Relaxed structures from a DFT study of the reaction C=C + HF → C(F)-CH of one molecule with one C=C bond in hydrogenated amorphous carbon (a-C:H) with 36% H (modelled as C96H54)

They can include metastable forms, forms that only their symmetry keeps from distorting, and reference structures, such as a clean host or a free molecule. Many lattices were held, and may come from another functional. Learned potentials proposed many of the starting structures, and made any amorphous part.

A cell of the film with the gas or its products, at a minimum along the reaction's path (96 C, 1 F and 55 H atoms), relaxed in r2SCAN+rVV10:
152
Lattice="10.2548 -0.0977 -0.2893 -0.0942 10.4037 0.2877 -0.2813 0.2827 10.4784" pbc="T T T"
C 7.512 5.343 -0.018
C 7.937 1.733 0.394
C 5.545 1.966 0.404
C 8.141 3.051 0.383
C 4.832 5.097 0.508
H 1.784 6.592 0.495
H 2.413 8.931 0.454
C 6.396 10.149 0.565
H 4.335 9.355 0.676
H 10.133 0.448 0.812
C 3.097 1.217 0.809
H 0.829 4.402 0.898
C 4.542 0.996 1.11
H 4.49 5.949 1.095
H 7.39 7.694 1.349
H 8.134 9.329 1.341
C 5.035 9.959 1.259
C 7.728 5.123 1.458
C 0.496 3.626 1.578
C 4.845 4.008 1.592
C 8.251 0.94 1.663
C 2.494 2.025 1.684
C 8.174 3.709 1.725
H 4.987 7.29 1.706
C 7.419 10.06 1.681
C 9.742 0.518 1.839
C 1.136 2.476 1.83
C 5.721 2.768 1.779
H 9.559 8.792 1.839
H 1.415 8.863 2.047
C 9.626 3.737 2.289
C 3.742 3.921 2.351
H 2.96 4.68 2.375
C 7.091 7.402 2.36
C 4.745 1.739 2.467
C 7.417 5.927 2.485
F 0.81 6.356 2.522
C 7.054 2.958 2.602
C 5.556 7.687 2.552
C 5.351 9.228 2.612
H 9.762 4.72 2.729
H 3.08 7.75 2.68
C 9.852 9.452 2.661
C 0.374 1.654 2.836
C 3.447 2.517 2.809
C 7.677 1.603 2.999
C 1.104 9.283 3.007
C 6.767 9.665 2.971
H 1.653 10.232 3.047
H 1.421 6.779 3.139
C 9.966 2.654 3.327
H 3.44 9.918 3.422
H 1.046 1.138 3.52
C 7.579 8.45 3.45
C 6.706 0.509 3.644
C 5.125 0.833 3.633
C 2.857 7.798 3.749
C 4.478 9.823 3.72
C 7.152 5.301 3.839
C 5.167 6.934 3.799
C 9.028 8.836 3.832
H 1.284 4.162 3.875
H 9.536 7.868 3.948
C 8.757 2.08 4
C 6.919 3.737 3.975
C 1.745 8.49 4.085
C 3.101 2.258 4.278
C 5.824 5.863 4.261
H 7.169 8.033 4.369
H 9.127 1.22 4.539
C 0.833 3.433 4.554
C 4.063 7.497 4.627
C 8.364 5.499 4.738
C 5.653 3.657 4.802
H 8.839 6.469 4.84
C 4.285 1.475 4.903
C 8.091 3.141 4.884
C 2.012 2.573 5.032
C 4.633 8.972 4.991
C 8.963 4.358 5.096
C 5.139 4.885 5.071
C 9.192 9.485 5.263
C 6.827 10.237 5.269
C 5.334 2.406 5.491
C 1.333 8.576 5.516
C 6.005 9.205 5.562
C 0.16 4.27 5.694
H 0.963 7.551 5.71
C 3.63 0.457 5.813
H 0.664 5.242 5.774
C 3.681 6.651 5.839
C 4.094 5.366 5.93
C 0.163 9.384 6.083
C 8.058 10.197 6.147
C 3.866 9.427 6.208
H 9.613 1.414 6.26
C 6.282 1.982 6.336
C 7.699 2.475 6.31
C 8.589 1.177 6.533
C 1.949 2.047 6.478
C 2.525 8.724 6.535
C 2.558 0.693 6.568
H 0.296 3.776 6.659
H 3.728 4.729 6.737
H 6.112 1.101 6.936
H 0.927 2.04 6.852
C 6.172 8.672 6.947
C 2.866 7.283 6.969
H 6.196 7.571 6.995
H 2.49 2.752 7.135
H 1.941 6.712 7.12
H 8.762 7.58 7.192
C 7.526 9.322 7.382
C 8.05 3.357 7.502
C 4.821 9.27 7.498
C 0.51 9.558 7.49
H 8.619 1.026 7.616
C 1.993 9.777 7.567
H 9.121 3.493 7.664
H 5.055 10.289 7.815
C 8.617 8.392 7.926
H 4.575 6.683 8.11
H 7.29 10.039 8.178
C 3.66 7.233 8.308
H 6.166 3.687 8.364
C 7.244 3.831 8.459
C -0.277 9.119 8.49
C 4.019 8.666 8.646
H 8.251 7.923 8.848
C 2.708 9.494 8.906
H 6.347 1.533 9.133
H 3.646 4.563 9.139
H 5.613 5.538 9.114
H 3.025 10.459 9.318
C 2.931 6.589 9.458
H 8.866 4.576 9.562
H 4.619 8.671 9.563
C 7.801 4.353 9.761
C 0.298 9.156 9.879
C 3.351 5.225 9.967
C 1.809 8.798 9.963
H 4.811 2.908 10.133
C 5.754 5.886 10.14
H 7.787 6.497 10.092
H 5.628 6.974 10.088
C 2.033 7.32 10.13
C 6.404 1.441 10.221
H 6.308 9.66 10.287
H 0.152 10.166 10.295
H 2.315 1.128 10.397
H 2.515 4.752 10.488
H -0.249 8.471 10.541

A cell of the film after the reaction (96 C, 1 F and 55 H atoms), relaxed in r2SCAN+rVV10:
152
Lattice="10.2548 -0.0977 -0.2893 -0.0942 10.4037 0.2877 -0.2813 0.2827 10.4784" pbc="T T T"
C 7.51 5.339 -0.047
C 7.949 1.73 0.378
C 5.554 1.963 0.377
C 8.152 3.049 0.364
H 2.395 8.973 0.434
C 4.836 5.099 0.49
H 1.775 6.625 0.508
C 6.41 10.145 0.541
H 4.343 9.358 0.629
H 10.153 0.423 0.806
C 3.097 1.226 0.767
H 0.844 4.464 0.885
C 4.541 0.995 1.075
H 4.51 5.949 1.088
C 5.038 9.956 1.223
H 7.395 7.695 1.324
H 8.153 9.317 1.345
C 7.727 5.127 1.429
C 8.264 0.933 1.646
C 2.491 2.038 1.638
C 0.51 3.678 1.556
C 4.851 4.003 1.567
C 8.181 3.717 1.701
H 4.986 7.266 1.697
C 7.43 10.053 1.663
C 9.764 0.523 1.83
C 1.136 2.514 1.779
C 5.725 2.763 1.754
H 9.686 8.787 1.879
C 9.635 3.777 2.269
C 3.747 3.916 2.323
H 2.966 4.673 2.337
C 7.094 7.405 2.336
H 1.627 9.35 2.266
C 4.737 1.733 2.436
C 7.424 5.93 2.46
C 5.563 7.679 2.528
C 7.061 2.955 2.576
C 5.343 9.22 2.576
H 9.76 4.765 2.716
H 3.14 7.861 2.707
C 9.881 9.472 2.713
C 0.381 1.694 2.787
C 3.441 2.516 2.776
C 6.75 9.667 2.944
C 7.68 1.599 2.975
C 1.131 9.346 3.244
C 9.97 2.679 3.296
C 7.555 8.466 3.426
H 3.41 9.861 3.379
H 1.08 1.206 3.453
C 6.689 0.505 3.618
C 5.099 0.818 3.6
H 2.647 6.431 3.572
F 0.627 7.031 3.607
C 2.858 7.496 3.699
C 4.454 9.798 3.68
C 7.164 5.292 3.811
C 5.201 6.936 3.792
C 8.978 8.861 3.833
H 1.577 10.162 3.815
C 6.924 3.727 3.944
H 1.285 4.19 3.874
C 8.764 2.083 3.973
H 9.438 7.889 3.959
C 1.501 8.126 4.046
C 3.088 2.255 4.245
C 5.847 5.856 4.242
H 7.141 8.042 4.34
H 9.151 1.224 4.507
C 0.831 3.446 4.537
C 4.104 7.496 4.625
C 8.366 5.491 4.719
C 5.654 3.644 4.768
H 8.839 6.461 4.822
C 4.264 1.458 4.869
C 8.09 3.134 4.861
C 2.003 2.573 5.004
C 4.61 8.954 4.953
C 8.959 4.35 5.083
C 5.165 4.877 5.057
C 6.805 10.239 5.248
C 9.149 9.464 5.263
C 5.32 2.393 5.457
C 1.243 8.382 5.536
C 5.981 9.208 5.538
C 0.154 4.263 5.689
C 3.584 0.431 5.761
H 0.654 5.235 5.78
C 4.142 5.362 5.934
C 3.749 6.652 5.852
H 0.908 7.393 5.881
C 0.104 9.276 6.078
C 8.033 10.2 6.135
H 9.595 1.406 6.239
C 3.825 9.403 6.157
C 6.266 1.978 6.309
C 7.685 2.471 6.285
C 1.921 2.023 6.441
C 2.506 0.656 6.509
C 8.571 1.174 6.515
C 2.49 8.667 6.492
H 0.288 3.755 6.645
H 3.768 4.72 6.734
H 0.898 2.031 6.807
H 6.097 1.105 6.922
C 6.14 8.679 6.924
C 2.9 7.254 6.966
H 6.166 7.579 6.975
H 2.472 2.706 7.113
H 2.011 6.63 7.112
H 8.695 7.562 7.245
C 7.488 9.333 7.372
C 8.036 3.354 7.475
C 4.782 9.276 7.457
C 0.474 9.498 7.47
C 1.952 9.735 7.516
H 8.603 1.027 7.599
H 9.107 3.493 7.632
H 5.006 10.305 7.748
C 8.568 8.403 7.947
H 4.587 6.705 8.148
C 9.944 9.014 8.2
H 7.242 10.058 8.156
H 6.157 3.678 8.349
C 3.663 7.249 8.318
C 7.235 3.822 8.438
C 3.997 8.691 8.623
H 8.191 7.977 8.885
C 2.674 9.499 8.866
H 6.366 1.532 9.113
H 3.618 4.589 9.127
H 5.608 5.524 9.091
H 2.973 10.482 9.248
H 8.862 4.572 9.528
C 2.923 6.615 9.468
H 4.604 8.727 9.534
C 7.799 4.346 9.736
C 0.276 9.184 9.872
C 3.34 5.245 9.966
C 1.788 8.824 9.951
H 4.827 2.908 10.105
C 5.752 5.88 10.113
H 7.783 6.491 10.057
H 5.626 6.968 10.056
C 2.022 7.349 10.135
C 6.418 1.439 10.201
H 2.322 1.152 10.345
H 6.324 9.659 10.26
H 0.141 10.204 10.265
H 2.508 4.772 10.491
H -0.269 8.52 10.557

A cell of the film with the gas or its products, at a minimum along the reaction's path (96 C, 1 F and 55 H atoms), relaxed in r2SCAN+rVV10:
152
Lattice="10.7473 0.3536 -0.4012 0.3643 10.5451 0.0131 -0.4098 0.0125 10.3852" pbc="T T T"
C 9.97 5.823 -0.087
H 1.187 2.854 -0.017
C 3.365 7.92 0.147
C 6.381 5.513 0.226
C 7.705 5.842 0.207
C 0.417 7.997 0.174
C 9.782 10.351 0.151
H 3.52 2.222 0.29
H 5.83 2.473 0.287
C 8.068 8.347 0.35
H 1.198 4.974 0.452
H 10.592 1.579 0.561
H 3.822 3.929 0.605
H 2.608 6.029 0.731
C 10.292 8.086 0.733
C 6.653 8.766 0.759
H 8.888 1.721 0.941
C 5.443 6.601 0.861
C 9.741 1.039 0.997
C 8.262 6.956 1.015
C 9.256 9.132 0.969
C 9.776 6.737 1.106
H 3.233 8.259 1.181
H 7.287 4.216 1.312
H 6.68 9.742 1.262
H 4.632 6.101 1.399
F 7.537 3.33 1.609
C 6.186 7.636 1.757
H 4.199 1.329 2.188
C 7.508 7.125 2.275
C 8.881 9.351 2.41
C 10.001 0.812 2.505
H 1.652 1.84 2.547
C 10.297 6.293 2.454
H 3.529 3.696 2.697
H 0.348 5.202 2.79
H 4.87 9.091 2.767
H 7.416 6.207 2.869
H 9.813 1.785 2.975
C 5.525 8.245 3.007
H 5.828 2.82 3.122
C 8.032 8.257 3.142
C 9.333 10.401 3.116
C 1.768 0.951 3.179
H 10.584 3.852 3.213
C 0.704 0.138 3.329
C 4.374 1.237 3.267
H 4.441 5.807 3.331
H 5.101 0.429 3.4
H 7.766 2.018 3.535
H 8.043 3.768 3.488
H 4.917 7.53 3.569
C 3.945 3.673 3.712
C 9.996 6.718 3.714
C 4.994 2.547 3.774
C 6.732 8.678 3.82
C 3.048 0.904 4.006
C 4.652 4.962 3.974
H 1.191 9.8 3.974
H 1.858 3.344 4.102
C 9.056 7.779 4.138
C 10.078 3.93 4.166
C 8.734 3.912 4.299
C 7.682 1.388 4.404
C 8.646 10.74 4.396
H 3.479 10.442 4.462
C 2.777 3.334 4.699
C 5.569 5.033 4.941
C 10.691 6.162 4.886
C 6.819 9.215 5.03
H 6.151 5.94 5.111
C 2.936 1.897 5.221
C 5.454 2.473 5.239
H 2.249 5.291 5.242
C 9.2 8.52 5.265
H 0.813 1.477 5.367
C 10.651 4.644 5.368
C 6.752 1.664 5.511
C 8.206 9.664 5.469
C 8.356 4.208 5.663
H 5.956 9.403 5.666
H 6.375 0.69 5.763
C 2.475 4.374 5.796
H 0.445 8.852 5.764
C 5.74 3.88 5.875
C 10.56 8.495 5.932
C 1.688 1.515 6.022
C 4.271 1.841 6.054
H 4.464 0.774 6.248
C 0.305 6.717 6.207
C 9.474 4.584 6.332
H 10.096 10.812 6.295
H 1.816 0.508 6.458
C 7.171 3.795 6.497
C 1.208 3.969 6.557
H 3.654 5.865 6.706
C 7.378 2.273 6.869
C 3.454 4.82 6.931
C 8.212 10.099 7.015
C 1.501 2.516 7.117
C 4.759 4.046 7.127
H 5.26 6.674 7.098
C 9.178 0.327 7.228
H 7.392 5.755 7.215
C 8.869 1.84 7.311
C 4.239 2.593 7.417
C 0.776 6.295 7.456
H 8.298 9.122 7.502
C 9.833 2.728 7.648
C 7.156 4.772 7.647
C 9.625 4.258 7.801
C 1.166 4.925 7.776
C -0.003 8.431 7.84
C 7.071 10.765 7.801
C 6.475 1.551 7.904
C 2.81 2.472 7.965
C 5.344 6.33 8.136
C 10.38 9.896 8.137
C 5.695 4.831 8.172
C 0.538 2.117 8.286
C 2.607 4.842 8.288
H 2.776 1.452 8.386
C 0.565 7.235 8.404
H 6.443 10.088 8.361
C 5.144 2.022 8.55
H 6.212 6.868 8.527
H 0.741 1.072 8.552
C 8.305 4.445 8.613
H 4.698 1.077 8.894
C 0.216 4.408 8.88
H 8.119 3.439 9.013
C 4.168 6.669 8.971
H 5.781 8.708 9.033
C 2.523 3.452 9.06
C 3.004 6.024 9.101
C 0.997 3.158 9.334
C 5.726 4.312 9.627
H 7.802 8.312 9.649
H 6.699 3.854 9.719
C 10.578 9.825 9.665
C 4.945 2.999 9.827
C 8.408 5.339 9.805
C 0.716 6.891 9.831
H 8.577 10.667 9.846
H 2.637 8.741 9.859
C 5.258 8.768 9.988
H 4.644 9.676 9.957
C 0.12 5.403 10.07
C 3.465 3.169 10.211
C 2.191 6.673 10.213
C 4.375 7.551 10.156
H 0.717 10.08 10.322

A cell of the film after the reaction (96 C, 1 F and 55 H atoms), relaxed in r2SCAN+rVV10:
152
Lattice="10.7473 0.3536 -0.4012 0.3643 10.5451 0.0131 -0.4098 0.0125 10.3852" pbc="T T T"
C 9.976 5.842 -0.115
H 1.186 2.85 -0.025
C 3.368 7.941 0.121
C 9.727 10.304 0.128
C 0.412 7.987 0.173
H 3.498 2.177 0.271
H 5.819 2.38 0.275
H 1.192 4.979 0.445
C 6.286 5.313 0.443
C 8.058 8.23 0.351
H 10.438 1.605 0.488
C 7.804 5.568 0.477
H 3.839 3.874 0.605
H 2.609 6.061 0.741
C 10.293 8.061 0.735
C 6.673 8.721 0.756
H 8.748 1.646 0.946
C 5.413 6.619 0.864
C 9.646 1.012 0.963
C 9.234 9.075 0.958
C 9.803 6.708 1.125
C 8.278 6.866 1.088
H 3.228 8.303 1.147
H 6.752 9.701 1.245
H 6.15 4.707 1.348
H 4.576 6.185 1.415
F 8.225 4.51 1.455
C 6.186 7.624 1.769
H 4.194 1.364 2.163
C 7.501 7.1 2.323
C 8.868 9.323 2.399
C 9.974 0.803 2.462
C 10.347 6.283 2.463
H 1.613 1.894 2.55
H 3.544 3.731 2.695
H 0.404 5.198 2.811
H 4.896 9.118 2.751
H 9.788 1.778 2.93
H 7.384 6.212 2.953
C 5.528 8.26 3.009
C 1.744 0.984 3.15
H 5.838 2.834 3.112
C 9.326 10.382 3.093
C 4.365 1.26 3.242
H 10.583 3.862 3.203
C 8.032 8.245 3.156
C 0.693 0.147 3.265
H 4.472 5.83 3.349
H 5.083 0.443 3.37
H 7.768 2.006 3.519
H 8.053 3.774 3.475
H 4.895 7.568 3.573
C 3.959 3.695 3.71
C 10.022 6.716 3.712
C 4.998 2.56 3.764
C 6.736 8.676 3.83
H 1.195 9.787 3.877
C 3.032 0.928 3.974
C 4.674 4.978 3.986
H 1.869 3.382 4.098
C 9.072 7.773 4.138
C 10.085 3.933 4.16
C 8.741 3.904 4.294
C 7.684 1.375 4.389
H 3.46 10.461 4.419
C 8.649 10.727 4.38
C 2.788 3.355 4.694
C 10.71 6.164 4.887
C 5.582 5.036 4.962
C 6.83 9.207 5.041
H 6.164 5.94 5.146
C 2.932 1.91 5.2
C 5.459 2.472 5.229
H 0.809 1.496 5.346
H 2.274 5.309 5.261
C 9.22 8.516 5.262
C 10.66 4.648 5.363
C 6.756 1.656 5.497
C 8.222 9.656 5.464
H 6.375 0.683 5.746
C 8.362 4.2 5.661
H 5.973 9.397 5.686
C 2.495 4.385 5.803
H 0.467 8.854 5.754
C 5.749 3.873 5.883
C 10.584 8.498 5.926
C 1.685 1.525 6
C 4.27 1.837 6.033
H 4.457 0.767 6.215
C 0.329 6.719 6.205
C 9.479 4.584 6.326
H 10.113 10.811 6.291
H 1.811 0.514 6.426
C 7.179 3.779 6.5
C 1.222 3.974 6.555
H 3.696 5.862 6.733
C 7.384 2.258 6.861
C 3.476 4.817 6.947
C 8.23 10.091 7.003
C 1.504 2.516 7.105
C 4.772 4.027 7.142
C 9.19 0.324 7.222
H 7.377 5.731 7.228
H 5.383 6.68 7.205
C 8.874 1.835 7.305
C 4.24 2.573 7.406
C 0.798 6.299 7.455
H 8.321 9.113 7.489
C 9.835 2.728 7.641
C 7.163 4.742 7.659
C 9.632 4.259 7.794
C 1.181 4.925 7.774
C 0.018 8.435 7.834
C 7.082 10.743 7.781
C 6.477 1.526 7.888
C 2.81 2.459 7.953
C 10.388 9.893 8.135
C 5.714 4.783 8.214
C 5.392 6.282 8.228
C 0.539 2.117 8.275
C 2.621 4.833 8.297
H 6.451 10.059 8.329
H 2.77 1.437 8.369
C 0.584 7.24 8.399
H 0.741 1.071 8.539
C 5.139 1.975 8.528
C 8.318 4.446 8.614
H 6.257 6.77 8.699
H 4.691 1.022 8.844
C 0.226 4.41 8.872
H 8.143 3.446 9.039
C 4.189 6.642 9.003
H 5.788 8.71 9.033
C 2.529 3.435 9.054
C 3.016 6.012 9.117
C 1.001 3.154 9.326
C 5.725 4.235 9.655
H 7.8 8.174 9.652
C 10.555 9.811 9.665
C 4.943 2.925 9.816
H 6.707 3.792 9.777
C 8.423 5.357 9.784
C 0.726 6.894 9.825
H 2.648 8.747 9.813
H 8.522 10.592 9.811
C 5.273 8.765 9.993
H 4.674 9.683 9.984
C 0.129 5.415 10.054
C 3.465 3.12 10.203
C 2.195 6.686 10.211
C 4.381 7.555 10.16
H 0.675 10.082 10.349

A cell of the film with the gas or its products, at a minimum along the reaction's path (96 C, 1 F and 55 H atoms), relaxed in r2SCAN+rVV10:
152
Lattice="10.3163 0.1272 0.0438 0.1271 10.4999 -0.0639 0.0438 -0.0637 10.2282" pbc="T T T"
C 3.789 0.358 0.109
C 4.475 6.636 0.052
C 6.385 8.548 0.105
C 8.249 10.074 0.147
C 9.717 10.414 0.245
C 5.044 4.138 0.275
H 9.663 0.99 0.45
H 3.903 7.44 0.519
H 6.413 1.665 0.561
C 0.992 8.417 0.764
H 8.837 2.961 0.931
C 2.293 9.215 0.871
C 4.756 0.401 1.046
H 3.832 2.604 0.984
C 4.497 5.456 1.004
C 8.833 6.787 1.066
C 7.81 5.614 1.237
C 5.628 1.638 1.315
C 4.818 2.961 1.295
C 3 5.251 1.339
C 10.195 6.341 1.436
C 0.987 6.989 1.419
H 0.281 1.762 1.534
C 6.561 6.475 1.457
C 10.241 9.604 1.473
C 6.509 9.04 1.575
C 7.801 9.976 1.607
H 7.259 3.057 1.666
H 0.295 4.115 1.723
C 5.166 9.705 1.823
C 8.322 3.123 1.884
C 5.363 5.873 2.106
C 2.195 6.417 2.111
C 10.047 5.067 2.226
C 8.455 7.696 2.216
C 8.935 9.101 2.175
C 2.75 9.566 2.223
H 2.342 3.315 2.339
C 8.492 4.617 2.32
H 2.894 7.228 2.302
C 6.943 7.726 2.277
C 3.061 4.135 2.472
H 4.866 6.766 2.469
C 4.144 9.175 2.509
C 7.599 0.717 2.645
C 6.263 1.384 2.645
C 10.255 1.522 2.551
C 0.483 10.412 2.622
C 4.471 3.569 2.673
C 8.716 1.903 2.803
H 8.832 7.228 3.126
C 1.89 10.14 3.066
H 0.515 1.974 3.229
H 4.329 8.344 3.183
H 9 9.336 3.232
C 5.281 4.859 3.258
H 6.583 7.652 3.314
C 1.765 5.847 3.512
H 7.685 0.209 3.609
C 0.351 5.251 3.55
H 10.251 10.249 3.571
C 5.598 1.657 3.786
C 4.438 2.547 3.783
C 7.997 4.731 3.81
C 2.84 4.838 3.83
H 4.055 6.573 3.876
H 10.047 6.187 3.993
H 8.187 5.758 4.099
C 6.476 4.482 4.217
C 4.198 5.532 4.167
H 1.781 6.678 4.221
C 8.666 2.276 4.331
H 6.416 3.406 4.258
C 0.126 4.056 4.398
C 2.307 10.322 4.508
H 3.225 0.138 4.578
C 8.973 3.797 4.634
H 9.499 1.704 4.771
C 3.558 2.676 4.796
C 2.554 3.794 4.899
H 6.333 0.134 5.046
H 1.591 0.616 5.047
C 1.124 3.37 4.959
C 6.216 1.217 5.09
H 4.192 8.447 5.226
H 8.88 8.756 5.212
C 7.497 1.976 5.312
C 2.175 9.056 5.306
H 9.124 6.594 5.417
H 7.276 9.432 5.539
H 3.592 1.998 5.647
H 0.911 2.496 5.57
C 5.965 4.957 5.643
C 4.756 5.559 5.559
C 3.195 8.224 5.615
H 1.178 8.811 5.68
H 5.559 1.427 5.939
H 2.762 4.262 5.88
C 8.093 8.852 5.967
C 8.706 3.853 6.146
C 8.266 6.442 6.062
C 7.657 2.775 6.368
H 1.014 5.579 6.422
C 7.6 7.521 6.438
C 3.108 7.143 6.581
H 9.626 3.578 6.669
C 4.013 6.107 6.694
C 8.152 5.161 6.791
C 6.629 4.762 7.02
C 0.927 6.265 7.266
C 8.562 9.464 7.283
H 8.627 10.558 7.264
C 6.812 3.304 7.41
H 5.715 8.039 7.354
C 1.935 7.205 7.489
H 9.548 9.063 7.529
C 6.724 7.738 7.67
H 1.315 4.259 7.769
H 4.022 4.319 7.837
F 1.351 3.321 7.896
C 4.283 5.381 8.001
H 2.465 10.092 8.021
C 8.916 5.499 8.085
C 10.087 6.451 8.08
H 3.777 8.965 8.236
C 5.879 5.332 8.283
C 7.473 8.983 8.263
H 6.748 9.807 8.316
H 9.318 4.555 8.477
C 1.827 8.129 8.546
C 6.653 3.073 8.716
C 6.599 6.587 8.74
C 2.803 9.255 8.659
C 7.976 6.092 9.139
H 6.965 2.134 9.164
C 10.016 7.341 9.152
C 3.613 5.824 9.294
C 6.292 4.302 9.529
C 0.804 7.982 9.499
H 3.725 1.141 9.649
H 1.995 4.401 9.627
H 10.322 10.139 9.561
C 7.834 8.673 9.711
H 4.346 3.806 9.76
H 5.752 9.147 9.793
H 7.63 0.291 9.884
C 8.698 7.293 9.861
H 8.428 4.161 9.952
C 2.692 5.124 10.037
C 7.666 4.923 10.091
C 3.003 9.708 10.06
C 5.999 7.029 10.172

A cell of the film after the reaction (96 C, 1 F and 55 H atoms), relaxed in r2SCAN+rVV10:
152
Lattice="10.3163 0.1272 0.0438 0.1271 10.4999 -0.0639 0.0438 -0.0637 10.2282" pbc="T T T"
C 3.773 0.338 0.072
C 4.472 6.593 0.062
C 6.369 8.511 0.091
C 8.224 10.045 0.128
C 5.016 4.113 0.237
C 9.687 10.402 0.23
H 9.615 0.976 0.45
H 6.398 1.639 0.54
H 3.922 7.396 0.556
C 0.969 8.402 0.722
C 2.273 9.193 0.82
H 8.818 2.934 0.916
C 4.738 0.372 1.012
H 3.808 2.581 0.959
C 4.479 5.406 0.975
C 8.812 6.764 1.056
C 7.796 5.585 1.228
C 5.609 1.611 1.29
C 4.796 2.933 1.268
C 2.996 5.175 1.331
C 10.173 6.327 1.43
C 6.545 6.439 1.446
C 0.969 6.973 1.398
C 10.221 9.585 1.448
H 0.27 1.744 1.515
C 6.491 9.01 1.558
C 7.781 9.946 1.589
H 7.243 3.032 1.658
H 0.282 4.099 1.691
C 5.148 9.675 1.789
C 8.307 3.096 1.871
C 5.346 5.826 2.085
C 2.181 6.374 2.076
C 10.035 5.044 2.209
C 8.434 7.671 2.207
C 8.917 9.076 2.156
C 2.734 9.532 2.173
H 2.335 3.275 2.342
C 8.482 4.589 2.308
H 2.894 7.173 2.26
C 6.921 7.696 2.267
H 4.841 6.716 2.443
C 10.243 1.498 2.529
C 3.055 4.095 2.471
C 4.123 9.14 2.465
C 7.581 0.689 2.623
C 6.245 1.355 2.622
C 0.473 10.387 2.593
C 4.463 3.533 2.659
C 8.704 1.874 2.785
C 1.883 10.114 3.02
H 8.813 7.205 3.118
H 4.306 8.309 3.142
H 0.502 1.946 3.211
C 5.271 4.824 3.245
H 8.988 9.317 3.212
H 6.558 7.624 3.303
C 0.345 5.214 3.533
C 1.756 5.815 3.486
H 10.25 10.221 3.548
H 7.665 0.182 3.588
C 5.587 1.625 3.768
C 4.43 2.514 3.77
C 7.991 4.7 3.8
C 2.834 4.81 3.822
H 4.053 6.542 3.862
H 10.042 6.146 3.985
H 8.181 5.726 4.091
C 6.468 4.452 4.206
C 4.191 5.501 4.157
H 1.77 6.656 4.184
C 8.659 2.243 4.314
H 6.409 3.375 4.25
C 0.123 4.021 4.385
H 3.241 0.112 4.514
C 2.323 10.293 4.456
C 8.969 3.764 4.622
H 9.491 1.668 4.75
C 3.555 2.65 4.787
C 2.55 3.77 4.897
H 6.334 0.104 5.026
H 1.612 0.585 5.005
C 1.12 3.349 4.964
C 6.211 1.186 5.07
H 4.216 8.407 5.205
H 8.842 8.726 5.187
C 2.195 9.023 5.242
C 7.491 1.946 5.295
H 9.115 6.567 5.407
H 7.229 9.38 5.523
H 3.595 1.971 5.638
H 0.907 2.479 5.587
C 5.957 4.929 5.633
C 4.744 5.531 5.553
C 3.21 8.19 5.572
H 1.192 8.77 5.592
H 5.554 1.393 5.921
H 2.76 4.241 5.878
C 8.058 8.815 5.948
C 8.704 3.819 6.134
C 8.257 6.407 6.051
C 7.655 2.74 6.354
C 7.583 7.482 6.426
H 1.028 5.488 6.484
C 3.084 7.117 6.548
H 9.628 3.552 6.658
C 3.997 6.072 6.692
C 8.149 5.125 6.779
C 6.63 4.729 7.006
C 0.888 6.266 7.23
H 8.579 10.532 7.235
H 5.696 7.99 7.344
C 8.528 9.438 7.259
C 6.809 3.269 7.395
C 1.856 7.244 7.398
H 9.521 9.05 7.499
C 6.708 7.698 7.659
H 4.034 4.288 7.867
C 4.322 5.343 8.009
H 2.394 10.175 8.001
C 8.909 5.471 8.076
C 10.056 6.443 8.055
H 3.688 9.016 8.131
C 7.449 8.95 8.246
C 5.886 5.294 8.265
H 6.718 9.768 8.302
H 9.332 4.534 8.467
C 1.729 8.2 8.453
C 2.73 9.303 8.593
C 6.647 3.038 8.701
C 6.593 6.549 8.732
H 2.991 6.74 8.854
H 6.954 2.097 9.148
C 7.966 6.059 9.131
C 9.982 7.328 9.123
C 3.594 5.94 9.216
C 0.759 8.001 9.446
F 2.39 3.713 9.548
C 6.283 4.27 9.51
H 10.296 10.148 9.543
H 3.707 1.134 9.629
H 4.329 3.783 9.713
C 7.813 8.643 9.694
C 8.679 7.264 9.85
H 5.728 9.1 9.776
H 7.598 0.258 9.866
H 8.418 4.13 9.943
H 1.55 5.46 9.94
C 2.973 9.7 10.01
C 7.655 4.89 10.081
C 2.546 5.039 10.059
C 5.992 6.989 10.17
